Relaxed surfaces of SnZnF6 (R-3)

Miller indices refer to the conventional cell with roughly a = 5.2 Å, c = 13.8 Å. A slab's termination, or an adsorbate's site, needn't be the most stable one. Unless it was free, the lattice is the bulk crystal's, which may come from another functional.

A (01-12) slab (18 F, 3 Sn and 3 Zn atoms), relaxed in r2SCAN+rVV10:
24
Lattice="5.0085 0 0 0 5.4853 0 0 0 25.2957" pbc="T T F"
F 0.69 0.721 7.113
F 3.989 2.578 8.371
F 3.348 5.326 8.432
Sn 4.977 0.909 8.854
Zn 2.517 3.674 9.066
F 1.532 2.021 9.417
F 0.868 4.701 9.44
F 4.334 1.122 10.725
F 3.302 3.891 10.867
F 1.621 0.303 12.1
F 0.923 3.069 12.094
Zn 0 1.368 12.648
Sn 2.504 4.111 12.648
F 3.388 2.433 13.195
F 4.086 5.153 13.201
F 1.707 4.331 14.428
F 0.675 1.614 14.571
F 3.477 0.716 15.878
F 4.14 3.52 15.855
Zn 2.492 4.548 16.23
Sn 0.032 1.827 16.441
F 1.02 0.158 16.925
F 1.66 2.896 16.864
F 4.319 2.015 18.183

A (01-12) slab (18 F, 3 Sn and 3 Zn atoms), relaxed in r2SCAN+rVV10 with the first 8 atoms held:
24
Lattice="5.0085 0 0 0 5.4853 0 0 0 24.052" pbc="T T F"
F 0.902 2.177 10.832
F 1.627 4.883 10.826
Zn 0 0.456 11.362
Sn 2.504 3.199 11.362
F 3.382 1.515 11.899
F 4.107 4.221 11.892
F 0.725 0.691 13.226
F 1.78 3.42 13.184
F 3.935 1.516 6.854
F 3.275 4.21 6.873
Sn 4.815 5.328 7.615
F 1.542 0.882 7.775
Zn 2.512 2.591 7.756
F 0.793 3.567 7.863
F 4.206 0.222 9.421
F 3.239 3.007 9.482
F 4.064 2.512 14.348
F 3.458 5.29 14.334
Sn 4.953 0.884 15.092
Zn 2.574 3.638 15.144
F 1.538 1.973 15.515
F 0.959 4.731 15.515
F 3.532 3.899 16.7
F 4.083 1.096 16.78
